Relaxed structures from a DFT study of O2 adsorbed on amorphous SiO2 with 4.1 F per nm²

They can include metastable forms and reference structures, such as a clean host or a free molecule. Learned potentials proposed many of the starting structures, and made any amorphous part.

A slab (F6H6O56Si29, net moment 2 μB), relaxed in r2SCAN+rVV10 with the first 34 atoms held:
97
Lattice="12.0481 0 0 -0.1842 12.0409 0 0 0 27" pbc="T T F"
H 6.495 8.504 5
H 1.397 2.37 5.221
H 5.891 4.253 5.189
H 11.44 11.547 5.236
O 0.269 11.591 5.618
O 0.771 2.226 5.933
O 8.161 3.645 6.092
H 10.633 4.226 6.212
Si 6.606 3.958 6.436
Si 6.571 8.685 6.449
Si 0.771 0.764 6.654
O 7.192 10.182 6.744
H 2.94 4.14 6.884
Si 9.444 3.98 7.027
O 5.941 2.668 7.147
O 7.549 7.546 7.092
O 5.076 8.57 7.086
O 2.237 0.405 7.21
O 6.488 5.182 7.481
O 9.145 0.083 7.704
O 11.695 0.874 7.784
O 9.067 5.368 7.81
O 3.884 10.753 7.875
O 9.703 2.679 7.951
Si 7.654 6.183 7.968
Si 7.948 10.878 8
Si 3.326 0.06 8.346
Si 10.2 1.178 8.301
Si 4.285 9.267 8.312
O 8.806 9.659 8.647
O 2.967 8.441 8.835
O 6.863 11.426 9.101
O 5.329 9.28 9.562
O 2.308 11.819 9.685
Si 3.013 4.297 8.33
O 3.008 5.892 8.466
O 4.47 1.165 8.659
Si 5.36 2.516 8.661
O 4.384 3.749 8.988
O 1.806 3.589 9.15
O 7.307 6.456 9.518
Si 2.848 7.023 9.576
O 6.537 2.621 9.783
O 10.348 1.099 9.902
Si 9.182 9.479 10.223
O 1.405 6.793 10.286
O 10.661 10.021 10.5
O 11.74 3.279 10.554
O 4.129 7.037 10.581
Si 1.309 3.312 10.669
O 9.007 7.963 10.736
Si 7.102 11.495 10.709
O 9.049 3.184 10.753
Si 10.46 2.368 10.912
Si 4.973 8.396 10.921
Si 7.616 2.444 10.976
Si 7.665 7.079 10.957
Si 2.001 0.287 11.135
O 7.961 0.869 11.053
O 8.144 10.347 11.099
O 1.966 1.92 11.215
O 0.313 11.818 11.346
O 6.407 7.947 11.522
O 1.714 4.575 11.635
Si 1.18 6.114 11.747
O 5.848 11.361 11.73
Si 11.411 10.61 11.803
O 4.001 9.258 11.879
O 7.993 5.92 12.025
O 11.709 6.1 12.347
O 0.236 9.359 12.338
O 2.738 11.606 12.257
O 10.719 1.833 12.403
O 7.104 2.81 12.472
O 4.801 4.886 12.598
O 1.924 7.181 12.734
O 10.362 11.257 12.875
Si 3.355 10.276 12.962
Si 1.133 8.477 13.361
Si 5.894 11.385 13.374
Si 10.265 0.711 13.461
O 4.492 4.111 13.469
Si 8.537 5.666 13.509
F 9.184 4.228 13.575
Si 7.375 1.922 13.816
O 6.186 0.841 13.933
O 8.74 1.055 13.852
Si 11.297 6.487 13.887
O 9.7 6.702 13.932
O 2.271 9.491 13.885
F 7.116 10.521 13.853
O 4.54 10.748 13.94
O 0.055 7.809 14.383
F 7.359 5.755 14.529
F 11.143 0.859 14.753
F 11.69 5.292 14.828
F 7.295 2.877 15.051

A slab (F6H6O56Si29, net moment 2 μB), relaxed in r2SCAN+rVV10 with the first 34 atoms held:
97
Lattice="12.0481 0 0 -0.1842 12.0409 0 0 0 27" pbc="T T F"
H 6.495 8.504 5
H 1.397 2.37 5.221
H 5.891 4.253 5.189
H 11.44 11.547 5.236
O 0.269 11.591 5.618
O 0.771 2.226 5.933
O 8.161 3.645 6.092
H 10.633 4.226 6.212
Si 6.606 3.958 6.436
Si 6.571 8.685 6.449
Si 0.771 0.764 6.654
O 7.192 10.182 6.744
H 2.94 4.14 6.884
Si 9.444 3.98 7.027
O 5.941 2.668 7.147
O 7.549 7.546 7.092
O 5.076 8.57 7.086
O 2.237 0.405 7.21
O 6.488 5.182 7.481
O 9.145 0.083 7.704
O 11.695 0.874 7.784
O 9.067 5.368 7.81
O 3.884 10.753 7.875
O 9.703 2.679 7.951
Si 7.654 6.183 7.968
Si 7.948 10.878 8
Si 3.326 0.06 8.346
Si 10.2 1.178 8.301
Si 4.285 9.267 8.312
O 8.806 9.659 8.647
O 2.967 8.441 8.835
O 6.863 11.426 9.101
O 5.329 9.28 9.562
O 2.308 11.819 9.685
Si 3.014 4.298 8.33
O 3.009 5.892 8.468
O 4.47 1.164 8.659
Si 5.36 2.515 8.662
O 4.385 3.749 8.984
O 1.807 3.591 9.15
O 7.306 6.455 9.519
Si 2.846 7.024 9.577
O 6.536 2.619 9.787
O 10.347 1.096 9.902
Si 9.181 9.478 10.223
O 1.402 6.795 10.285
O 11.737 3.276 10.549
O 10.66 10.018 10.499
O 4.124 7.041 10.586
Si 1.306 3.313 10.668
O 9.004 7.961 10.737
Si 7.102 11.495 10.709
O 9.048 3.183 10.75
Si 10.459 2.366 10.911
Si 4.971 8.399 10.922
Si 7.616 2.442 10.978
Si 7.663 7.078 10.957
Si 2 0.289 11.133
O 7.962 0.867 11.054
O 8.144 10.346 11.099
O 1.965 1.922 11.215
O 0.312 11.82 11.341
O 6.404 7.947 11.523
O 1.7 4.577 11.637
Si 1.172 6.117 11.746
O 5.848 11.362 11.731
Si 11.413 10.61 11.799
O 4.001 9.263 11.879
O 4.743 4.479 12.034
O 7.987 5.92 12.028
O 11.701 6.11 12.344
O 0.242 9.361 12.332
O 2.735 11.609 12.258
O 10.718 1.832 12.401
O 7.117 2.806 12.479
O 1.921 7.18 12.734
O 10.366 11.255 12.874
Si 3.354 10.28 12.963
O 4.574 4.419 13.226
Si 1.133 8.479 13.36
Si 5.895 11.385 13.374
Si 10.271 0.709 13.461
Si 8.536 5.669 13.511
F 9.19 4.234 13.577
Si 7.385 1.917 13.823
O 6.193 0.839 13.936
O 8.748 1.048 13.86
Si 11.292 6.495 13.885
O 9.695 6.71 13.932
O 2.272 9.492 13.885
F 7.114 10.515 13.852
O 4.539 10.753 13.941
O 0.052 7.816 14.381
F 7.359 5.754 14.533
F 11.157 0.858 14.748
F 11.687 5.3 14.825
F 7.306 2.872 15.057

A slab (F6H6O56Si29, net moment 2 μB), relaxed in r2SCAN+rVV10 with the first 34 atoms held:
97
Lattice="12.0481 0 0 -0.1842 12.0409 0 0 0 27" pbc="T T F"
H 6.495 8.504 5
H 1.397 2.37 5.221
H 5.891 4.253 5.189
H 11.44 11.547 5.236
O 0.269 11.591 5.618
O 0.771 2.226 5.933
O 8.161 3.645 6.092
H 10.633 4.226 6.212
Si 6.606 3.958 6.436
Si 6.571 8.685 6.449
Si 0.771 0.764 6.654
O 7.192 10.182 6.744
H 2.94 4.14 6.884
Si 9.444 3.98 7.027
O 5.941 2.668 7.147
O 7.549 7.546 7.092
O 5.076 8.57 7.086
O 2.237 0.405 7.21
O 6.488 5.182 7.481
O 9.145 0.083 7.704
O 11.695 0.874 7.784
O 9.067 5.368 7.81
O 3.884 10.753 7.875
O 9.703 2.679 7.951
Si 7.654 6.183 7.968
Si 7.948 10.878 8
Si 3.326 0.06 8.346
Si 10.2 1.178 8.301
Si 4.285 9.267 8.312
O 8.806 9.659 8.647
O 2.967 8.441 8.835
O 6.863 11.426 9.101
O 5.329 9.28 9.562
O 2.308 11.819 9.685
Si 3.015 4.297 8.33
O 3.011 5.892 8.464
O 4.47 1.164 8.659
Si 5.361 2.515 8.662
O 4.385 3.748 8.988
O 1.807 3.591 9.15
O 7.308 6.455 9.519
Si 2.847 7.023 9.574
O 6.538 2.619 9.784
O 10.35 1.1 9.902
Si 9.181 9.479 10.223
O 1.402 6.79 10.28
O 10.659 10.023 10.499
O 11.741 3.282 10.555
O 4.127 7.036 10.582
Si 1.31 3.314 10.67
O 9.006 7.962 10.737
Si 7.102 11.495 10.709
O 9.049 3.184 10.752
Si 10.461 2.37 10.912
Si 4.971 8.396 10.921
Si 7.617 2.442 10.976
Si 7.665 7.079 10.957
Si 2 0.288 11.134
O 7.964 0.867 11.052
O 8.142 10.345 11.099
O 1.966 1.922 11.215
O 0.312 11.82 11.344
O 6.404 7.945 11.522
O 1.716 4.579 11.636
Si 1.176 6.116 11.744
O 5.848 11.363 11.73
Si 11.409 10.614 11.801
O 4 9.259 11.878
O 7.99 5.922 12.029
O 11.707 6.1 12.345
O 0.232 9.363 12.338
O 2.737 11.607 12.257
O 10.719 1.836 12.403
O 7.108 2.805 12.473
O 4.914 4.811 12.624
O 1.918 7.189 12.725
O 10.36 11.26 12.873
Si 3.354 10.278 12.962
O 4.521 5.694 13.344
Si 1.13 8.482 13.359
Si 5.895 11.384 13.374
Si 10.267 0.714 13.461
Si 8.54 5.665 13.511
F 9.188 4.229 13.573
Si 7.378 1.92 13.818
O 6.189 0.839 13.936
O 8.744 1.055 13.857
Si 11.298 6.488 13.886
O 9.701 6.703 13.933
O 2.269 9.494 13.884
F 7.116 10.517 13.852
O 4.539 10.75 13.94
O 0.055 7.81 14.382
F 7.365 5.752 14.535
F 11.149 0.861 14.751
F 11.693 5.293 14.827
F 7.296 2.877 15.051
